Relaxed surfaces of AgK3Al4O8 (P21/c)

Miller indices refer to the conventional cell with roughly a = 5.3 Å, b = 10.7 Å, c = 15.2 Å, beta = 90.3°. A slab's termination, or an adsorbate's site, needn't be the most stable one. Unless it was free, the lattice is the bulk crystal's, which may come from another functional.

A (011) slab (8 Ag, 32 Al, 24 K and 64 O atoms), relaxed in r2SCAN+rVV10 with the first 67 atoms held:
128
Lattice="5.3648 0 0 -0.0626 18.4496 0 0 0 33.3755" pbc="T T F"
K 1.359 1.25 12.134
O 4.443 11.507 12.369
O 1.138 15.791 12.53
O 4.227 3.309 12.609
O 0.922 7.593 12.77
K 4.005 17.85 13.006
K 1.627 4.297 13.231
K 1.071 13.228 13.234
K 4.037 8.849 13.314
Al 3.818 11.772 13.997
O 2.284 10.953 14.129
O 3.686 13.482 14.236
Al 1.353 16.291 14.213
Al 4.2 2.725 14.274
O 3.112 1.372 14.387
O 3.049 6.641 14.371
Al 1.384 7.218 14.422
O 0.891 17.978 14.369
O 0.468 2.305 14.754
O 3.018 16.161 14.778
Al 1.578 0.993 15.124
O 0.396 5.898 15.106
O 4.929 11.012 15.129
Al 4.006 14.812 15.311
O 0.365 15.232 15.256
O 3.611 3.994 15.375
O 1.169 8.663 15.419
Al 1.196 10.426 15.38
Al 4.037 5.716 15.488
K 4.263 18.267 16.273
Ag 1.287 3.942 16.408
K 3.769 8.948 16.551
Ag 1.256 13.388 16.713
O 1.71 0.69 16.825
O 1.785 11.08 16.927
O 3.58 14.386 16.983
O 3.717 6.326 17.086
Ag 4.109 12.078 17.198
K 1.596 16.518 17.36
Ag 4.14 3.075 17.503
K 1.102 7.2 17.638
Al 1.39 1.301 18.422
O 1.816 3.023 18.536
Al 4.169 15.04 18.53
O 4.195 16.803 18.491
Al 1.359 10.654 18.6
O 5 10.234 18.654
O 5.031 1.119 18.805
Al 3.849 6.023 18.786
O 0.436 14.454 18.781
O 2.347 9.306 19.133
O 4.96 4.711 19.157
O 2.378 0.376 19.539
O 2.315 5.644 19.524
O 4.474 7.489 19.542
Al 3.981 18.248 19.488
Al 1.227 4.291 19.637
Al 4.012 9.175 19.698
O 1.679 11.984 19.675
O 3.081 14.513 19.782
Al 1.547 13.695 19.914
K 1.328 16.617 20.597
K 3.8 2.72 20.68
K 4.294 12.238 20.676
K 1.359 7.616 20.905
O 4.443 17.874 21.14
O 1.201 3.708 21.301
K 3.709 3.11 7.794
O 1.519 4.727 8.103
Ag 0.063 6.388 8.087
Ag 2.755 6.378 8.06
O 3.948 8.039 8.117
O 3.661 0.012 8.294
K 1.72 9.726 8.28
Ag 2.835 16.442 8.293
K 1.077 0.866 8.798
O 4.151 10.409 9.679
Al 1.324 4.275 9.829
Al 4.267 8.663 9.76
O 1.762 15.171 9.784
O 5.027 3.778 9.922
Al 1.277 13.561 10.013
Al 3.802 18.191 10.022
O 0.548 8.207 10.077
O 5.026 13.153 10.116
O 2.379 2.938 10.276
O 4.895 16.888 10.451
O 2.376 12.443 10.626
Al 4.032 11.817 10.678
O 4.503 1.133 10.839
O 2.258 17.782 10.771
Al 4.013 2.797 10.939
O 1.65 5.606 10.911
Al 1.137 16.471 10.893
O 3.159 8.08 10.981
Al 1.591 7.323 11.158
K 4.322 5.837 11.843
K 1.374 10.233 11.777
K 3.786 14.877 11.818
O 4.141 9.694 21.392
O 0.944 14.031 21.547
K 4.1 5.802 21.785
K 1.202 1.113 22.074
K 1.562 10.517 22.06
K 3.949 15.11 22.265
Al 3.897 18.084 22.796
Al 1.417 4.196 23.013
Al 4.17 8.952 23.012
O 2.371 17.272 22.975
O 3.726 1.331 23.062
O 3.053 7.64 23.144
O 2.965 12.852 23.114
O 0.883 5.817 23.182
Al 1.35 13.525 23.188
O 0.43 8.525 23.324
O 3.11 4.057 23.506
O 0.312 12.231 23.691
Al 4.193 2.793 23.753
Al 1.503 7.277 23.918
Al 4.069 11.828 23.863
Al 1.15 16.541 23.885
O 5.054 17.357 23.852
O 0.468 3.063 23.969
O 3.601 10.235 24.158
O 1.275 14.91 24.224
K 4.295 6.248 25.425
Ag 2.417 9.126 25.647
O 1.619 7.176 25.655

A (011) slab (8 Ag, 32 Al, 24 K and 64 O atoms), relaxed in r2SCAN+rVV10 with the first 66 atoms held:
128
Lattice="5.3648 0 0 -0.0626 18.4496 0 0 0 33.0456" pbc="T T F"
O 1.138 15.791 12.098
O 4.227 3.309 12.177
O 0.922 7.593 12.338
K 4.005 17.85 12.573
K 1.627 4.297 12.798
K 1.071 13.228 12.802
K 4.037 8.849 12.882
Al 3.818 11.772 13.564
O 2.284 10.953 13.696
Al 4.2 2.725 13.842
O 3.686 13.482 13.803
Al 1.353 16.291 13.78
O 3.049 6.641 13.939
O 0.891 17.978 13.936
O 3.112 1.372 13.954
Al 1.384 7.218 13.99
O 0.468 2.305 14.321
O 3.018 16.161 14.345
Al 1.578 0.993 14.692
O 0.396 5.898 14.673
O 4.929 11.012 14.697
O 0.365 15.232 14.824
O 3.611 3.994 14.943
Al 1.196 10.426 14.948
Al 4.006 14.812 14.879
O 1.169 8.663 14.987
Al 4.037 5.716 15.056
K 4.263 18.267 15.84
Ag 1.287 3.942 15.975
K 3.769 8.948 16.118
Ag 1.256 13.388 16.28
O 1.71 0.69 16.392
O 1.785 11.08 16.495
O 3.58 14.386 16.551
O 3.717 6.326 16.653
Ag 4.109 12.078 16.766
K 1.596 16.518 16.927
Ag 4.14 3.075 17.07
K 1.102 7.2 17.205
Al 1.39 1.301 17.99
O 1.816 3.023 18.103
Al 4.169 15.04 18.098
O 4.195 16.803 18.059
O 5 10.234 18.222
Al 1.359 10.654 18.167
O 0.436 14.454 18.349
O 5.031 1.119 18.372
Al 3.849 6.023 18.354
O 4.96 4.711 18.725
O 2.347 9.306 18.701
O 2.378 0.376 19.107
O 2.315 5.644 19.091
O 4.474 7.489 19.11
Al 3.981 18.248 19.056
Al 1.227 4.291 19.204
O 1.679 11.984 19.243
Al 4.012 9.175 19.266
O 3.081 14.513 19.35
Al 1.547 13.695 19.481
K 3.8 2.72 20.247
K 4.294 12.238 20.244
K 1.328 16.617 20.164
K 1.359 7.616 20.472
O 4.443 17.874 20.708
O 1.201 3.708 20.869
O 4.227 9.676 20.948
K 1.303 8.426 7.262
O 3.756 7.765 7.817
O 3.676 18.237 7.799
Ag 2.904 16.274 7.884
K 1.062 0.615 7.998
Ag 4.164 5.864 8.463
Al 4.131 8.661 9.313
O 3.959 10.39 9.263
O 1.686 15.188 9.348
O 4.841 4.019 9.434
Al 3.809 18.199 9.54
O 5.021 13.1 9.643
Al 1.256 13.559 9.582
Al 1.151 4.256 9.72
O 0.44 8.241 9.663
O 2.212 2.978 10.001
O 4.915 16.99 10.141
O 4.483 1.26 10.202
Al 3.985 11.809 10.237
O 2.395 12.583 10.33
O 2.278 17.815 10.332
O 1.618 5.681 10.446
Al 3.914 2.849 10.47
Al 1.155 16.497 10.475
O 3.123 8.067 10.627
Al 1.528 7.42 10.707
K 1.38 10.312 11.184
K 3.791 14.846 11.364
K 1.237 1.172 11.685
K 4.261 5.969 11.658
O 4.423 11.485 11.923
O 0.942 13.981 21.123
K 1.167 1.048 21.387
K 4.191 5.844 21.36
K 1.574 10.62 21.682
K 3.985 15.155 21.862
Al 3.836 18.046 22.338
O 2.241 17.399 22.418
O 3.809 1.335 22.599
Al 1.513 4.167 22.576
Al 4.21 8.969 22.571
O 3.087 7.651 22.714
O 2.969 12.884 22.716
O 0.944 5.757 22.843
Al 1.38 13.657 22.808
O 0.45 8.477 22.905
O 3.216 4.039 23.044
Al 4.276 2.76 23.326
O 0.343 12.366 23.403
O 4.925 17.225 23.383
Al 1.556 7.267 23.506
Al 4.108 11.907 23.464
O 0.586 2.998 23.612
O 3.678 10.278 23.698
Al 1.233 16.806 23.733
O 1.406 15.076 23.782
Ag 1.263 1.153 24.582
K 4.365 6.402 25.048
O 1.689 7.229 25.247
Ag 2.461 9.193 25.161
O 1.609 17.701 25.229
K 4.062 17.04 25.783

A (102) slab (12 Ag, 48 Al, 36 K and 96 O atoms), relaxed in r2SCAN+rVV10 with the first 64 atoms held:
192
Lattice="10.8379 0 0 0 18.3498 0 0 0 27.8291" pbc="T T F"
Ag 5.607 1.096 12.147
K 8.117 6.267 12.145
Ag 10.65 10.271 12.147
K 8.14 15.442 12.145
K 10.647 1.408 12.28
K 5.609 10.583 12.28
K 2.551 5.767 12.433
K 2.868 14.942 12.433
O 7.907 0.333 12.608
O 8.349 9.508 12.608
O 5.67 4.871 12.678
O 10.587 14.046 12.678
O 0.251 3.941 12.877
O 2.488 8.48 12.946
O 5.168 13.116 12.877
O 2.93 17.655 12.946
K 7.97 3.046 13.121
K 8.287 12.221 13.121
K 5.228 7.404 13.274
K 0.191 16.579 13.274
K 2.698 2.546 13.409
Ag 0.188 7.716 13.408
K 2.721 11.721 13.409
Ag 5.231 16.891 13.408
O 5.512 2.489 14.236
O 10.745 11.663 14.236
Al 5.289 4.259 14.287
Al 8.208 9.065 14.298
Al 0.13 13.434 14.287
Al 8.049 18.239 14.298
O 0.987 0.668 14.517
Al 10.728 4.51 14.498
O 9.077 5.058 14.496
O 7.505 7.487 14.508
O 4.432 9.842 14.517
Al 5.529 13.685 14.498
O 7.18 14.233 14.496
O 8.752 16.662 14.508
Al 2.959 8.876 14.594
Al 2.46 18.05 14.594
O 3.634 4.609 14.801
O 1.785 13.784 14.801
O 0.994 5.838 14.922
O 4.425 15.013 14.922
O 9.844 9.031 14.998
O 6.413 18.206 14.998
O 9.053 1.085 15.119
O 7.204 10.26 15.119
Al 7.879 5.993 15.326
Al 8.378 15.168 15.326
O 3.658 0.636 15.424
Al 5.309 1.184 15.422
O 6.406 5.026 15.403
O 3.333 7.382 15.412
O 1.761 9.811 15.424
Al 0.11 10.359 15.422
O 9.851 14.201 15.403
O 2.086 16.556 15.412
Al 10.708 1.435 15.633
Al 2.63 5.804 15.622
Al 5.549 10.61 15.633
Al 2.789 14.979 15.622
O 0.093 3.205 15.684
O 5.326 12.38 15.684
K 7.448 0.666 7.892
K 8.809 9.84 7.892
K 10.409 4.628 8.019
K 5.847 13.803 8.019
K 2.495 8.764 8.067
K 2.924 17.939 8.067
O 7.973 3.39 8.175
Ag 5.915 4.126 8.172
O 8.284 12.565 8.175
Ag 10.342 13.301 8.172
O 5.412 7.981 8.258
O 0.007 17.155 8.258
O 0.384 7.013 8.49
O 5.035 16.188 8.49
O 2.919 2.344 8.551
K 7.776 6.51 8.617
O 2.5 11.519 8.551
K 8.481 15.685 8.617
K 0.15 1.276 8.802
K 5.269 10.451 8.802
K 2.72 5.59 8.964
K 2.699 14.765 8.964
Ag 4.884 1.883 9.378
Ag 0.534 11.057 9.378
Al 8.082 3.048 9.905
O 5.464 5.616 9.897
Al 5.208 7.414 9.872
Al 8.175 12.223 9.905
O 10.792 14.791 9.897
Al 0.211 16.588 9.872
O 8.732 1.435 10.108
O 0.966 3.805 10.107
Al 10.77 7.597 10.059
O 9.112 8.228 10.066
O 7.525 10.61 10.108
O 4.453 12.98 10.107
Al 5.487 16.772 10.059
O 7.145 17.403 10.066
Al 2.41 2.786 10.184
Al 3.009 11.961 10.184
O 3.563 7.648 10.491
O 1.856 16.823 10.491
O 0.984 8.973 10.567
O 4.435 18.148 10.567
O 6.451 3.02 10.661
O 9.076 4.228 10.738
O 9.806 12.195 10.661
O 7.181 13.403 10.738
Al 7.882 9.108 10.941
Al 8.375 18.283 10.941
O 2.04 1.304 11.049
O 3.636 3.719 11.046
O 6.409 8.132 10.984
O 3.379 10.479 11.049
O 1.783 12.894 11.046
O 9.848 17.307 10.984
Al 5.282 4.314 11.085
Al 0.137 13.488 11.085
Al 10.721 4.579 11.271
O 0.075 6.35 11.346
Al 2.625 8.916 11.263
Al 5.536 13.754 11.271
O 5.344 15.525 11.346
Al 2.794 18.09 11.263
K 8.144 3.185 16.444
Ag 10.563 7.12 16.381
K 8.113 12.36 16.444
Ag 5.694 16.295 16.381
K 5.607 7.466 16.521
K 10.65 16.64 16.521
K 2.575 2.688 16.603
K 2.844 11.863 16.603
O 5.751 1.814 17.003
O 8.352 6.336 16.98
O 10.506 10.989 17.003
O 7.904 15.51 16.98
O 0.183 0.816 17.238
O 5.236 9.991 17.238
O 2.546 5.383 17.351
O 2.873 14.558 17.351
K 8.239 9.141 17.635
K 8.018 18.316 17.635
K 5.27 4.337 17.789
Ag 0.209 4.564 17.792
K 0.149 13.511 17.789
Ag 5.21 13.739 17.792
K 2.858 8.724 17.927
K 2.561 17.899 17.927
O 10.787 8.611 18.45
O 5.47 17.786 18.45
Al 5.321 1.193 18.599
Al 0.098 10.368 18.599
Al 8.238 5.988 18.714
Al 8.019 15.163 18.714
Al 10.778 1.462 18.867
O 9.171 2.118 18.879
O 4.517 6.717 18.873
Al 5.479 10.636 18.867
O 7.086 11.293 18.879
O 0.902 15.892 18.873
O 3.683 1.657 18.968
O 7.534 4.426 19
Al 3.008 5.829 19.036
O 1.736 10.831 18.968
O 8.723 13.6 19
Al 2.411 15.003 19.036
O 1.084 2.757 19.147
O 4.334 11.931 19.147
O 9.891 5.973 19.302
Al 0.246 7.171 19.303
O 6.365 15.148 19.302
Al 5.173 16.346 19.303
O 7.265 7.284 19.357
O 8.991 16.458 19.357
Al 7.769 2.824 19.476
Al 8.488 11.999 19.476
Al 2.703 2.87 19.622
Al 5.658 7.717 19.636
Al 2.716 12.045 19.622
Al 10.599 16.892 19.636
O 6.451 1.826 19.743
O 1.832 6.882 19.726
O 9.806 11.001 19.743
O 3.587 16.057 19.726
O 3.374 4.373 19.897
O 2.045 13.548 19.897
O 0.203 0.131 19.953
O 5.216 9.305 19.953

A (10-2) slab (12 Ag, 48 Al, 36 K and 96 O atoms), relaxed in r2SCAN+rVV10 with the first 64 atoms held:
192
Lattice="10.8379 0 0 0 18.4229 0 0 0 27.8959" pbc="T T F"
O 4.425 7.095 12.147
Al 8.378 7.527 12.128
O 0.994 16.307 12.147
Al 7.879 16.739 12.128
Al 5.549 3.222 12.198
Al 10.708 12.433 12.198
O 8.349 0.004 12.278
O 10.587 4.66 12.347
O 7.907 9.215 12.278
O 5.67 13.871 12.347
O 7.204 2.623 12.366
Al 0.11 2.942 12.369
Al 2.789 7.748 12.401
O 9.053 11.835 12.366
Al 5.309 12.154 12.369
Al 2.63 16.959 12.401
O 4.432 1.919 12.57
O 0.987 11.131 12.57
O 7.18 6.442 12.75
O 9.077 15.653 12.75
O 1.761 2.769 12.889
O 3.658 11.981 12.889
O 9.851 7.292 13.069
O 6.406 16.504 13.069
Al 8.208 1.464 13.237
Al 8.049 10.675 13.237
O 5.168 4.552 13.292
Al 5.529 6.269 13.269
O 1.785 6.588 13.273
O 0.251 13.763 13.292
Al 10.728 15.481 13.269
O 3.634 15.8 13.273
Al 0.13 5.989 13.44
O 2.93 9.208 13.36
Al 5.289 15.201 13.44
O 2.488 18.419 13.36
Al 2.959 1.684 13.511
O 9.844 2.116 13.492
Al 2.46 10.895 13.511
O 6.413 11.328 13.492
Ag 0.188 0.19 14.231
K 8.287 4.498 14.218
Ag 5.231 9.402 14.231
K 7.97 13.709 14.218
K 0.191 9.175 14.484
K 5.228 18.387 14.484
O 7.505 1.16 14.799
K 2.721 4.611 14.784
O 8.752 10.371 14.799
K 2.698 13.823 14.784
O 5.326 6.978 14.884
O 0.093 16.189 14.884
O 10.745 5.377 15.102
O 5.512 14.588 15.102
O 3.333 1.983 15.188
K 8.14 7.743 15.202
O 2.086 11.194 15.188
K 8.117 16.954 15.202
K 5.609 3.179 15.502
K 10.647 12.39 15.502
Ag 10.65 2.952 15.755
K 2.868 7.856 15.768
Ag 5.607 12.164 15.755
K 2.551 17.068 15.768
O 4.238 3.676 7.849
O 1.181 12.887 7.849
O 7.858 6.075 7.895
O 8.399 15.287 7.895
O 10.518 1.531 8.081
Al 8.239 4.463 8.054
O 8.972 8.748 8.082
O 5.739 10.743 8.081
Al 8.018 13.674 8.054
O 7.285 17.959 8.082
Al 10.613 9.085 8.224
Al 5.644 18.296 8.224
O 7.08 3.281 8.286
O 0.937 7.871 8.27
O 9.177 12.493 8.286
O 4.482 17.082 8.27
Al 2.898 4.483 8.411
Al 5.245 9.184 8.441
Al 2.521 13.694 8.411
Al 0.174 18.395 8.441
O 3.617 8.864 8.583
O 1.802 18.075 8.583
O 9.689 4.09 8.84
Al 8.023 7.504 8.84
O 6.568 13.301 8.84
Al 8.234 16.716 8.84
Al 5.476 3.045 8.873
Al 10.781 12.256 8.873
O 3.008 6.063 9.002
O 2.411 15.274 9.002
O 5.278 1.309 9.068
Al 0.039 2.858 9.129
O 1.598 3.641 9.091
Al 2.454 7.72 9.123
O 6.361 8.092 9.137
O 0.141 10.52 9.068
Al 5.38 12.07 9.129
O 3.821 12.853 9.091
Al 2.965 16.932 9.123
O 9.896 17.303 9.137
K 8.221 1.388 9.725
K 8.036 10.6 9.725
Ag 5.355 6.106 9.872
Ag 0.064 15.318 9.872
K 0.156 5.992 9.987
K 5.263 15.203 9.987
K 2.8 1.505 10.275
K 2.619 10.716 10.275
O 8.713 7.214 10.439
O 7.544 16.426 10.439
O 5.312 3.793 10.512
O 0.107 13.005 10.512
O 10.715 2.186 10.782
O 2.093 8.016 10.824
O 5.542 11.397 10.782
O 3.326 17.228 10.824
K 8.183 4.604 11.021
K 8.074 13.815 11.021
K 5.585 0.001 11.33
K 10.672 9.212 11.33
K 2.849 4.766 11.532
Ag 5.616 9.028 11.479
K 2.57 13.978 11.532
Ag 10.641 18.24 11.479
O 0.964 1.068 16.454
Al 7.799 1.443 16.499
O 4.455 10.28 16.454
Al 8.458 10.655 16.499
O 8.211 3.147 16.628
Al 5.553 6.46 16.601
O 8.046 12.359 16.628
Al 10.704 15.672 16.601
Al 0.062 6.038 16.709
O 10.542 7.753 16.684
Al 5.357 15.25 16.709
O 5.715 16.965 16.684
Al 2.615 1.703 16.751
O 7.195 5.85 16.795
Al 2.804 10.914 16.751
O 9.062 15.061 16.795
O 4.469 5.165 17.124
O 1.738 5.845 17.093
O 0.95 14.376 17.124
O 3.681 15.056 17.093
O 8.993 0.384 17.176
O 7.264 9.595 17.176
O 3.579 0.457 17.539
O 6.344 1.144 17.46
O 1.84 9.669 17.539
O 9.913 10.356 17.46
Al 10.668 0.337 17.629
Al 5.589 9.548 17.629
Al 8.058 4.568 17.675
O 5.2 7.815 17.721
Al 8.199 13.779 17.675
O 0.219 17.027 17.721
O 2.617 3.139 17.766
O 9.779 5.169 17.809
Al 0.213 9.028 17.805
O 2.802 12.35 17.766
O 6.478 14.38 17.809
Al 5.206 18.24 17.805
Al 2.906 4.883 17.914
Al 2.513 14.095 17.914
Ag 10.562 3.263 18.439
Ag 5.694 12.474 18.439
K 8.525 7.516 18.593
K 7.732 16.727 18.593
K 5.119 2.894 18.785
K 0.3 12.105 18.785
O 0.097 1.254 19.143
O 5.322 10.465 19.143
O 7.329 4.208 19.202
O 8.928 13.419 19.202
K 3.247 8.637 19.393
K 2.172 17.848 19.393
O 0.083 8.414 19.451
O 5.336 17.626 19.451
K 8.147 1.741 19.583
O 2.9 5.252 19.648
Ag 1.178 6.604 19.645
K 8.11 10.952 19.583
O 2.519 14.464 19.648
Ag 4.241 15.816 19.645
K 5.493 5.942 19.676
K 10.764 15.154 19.676
K 1.915 2.961 20.322
K 3.504 12.173 20.322
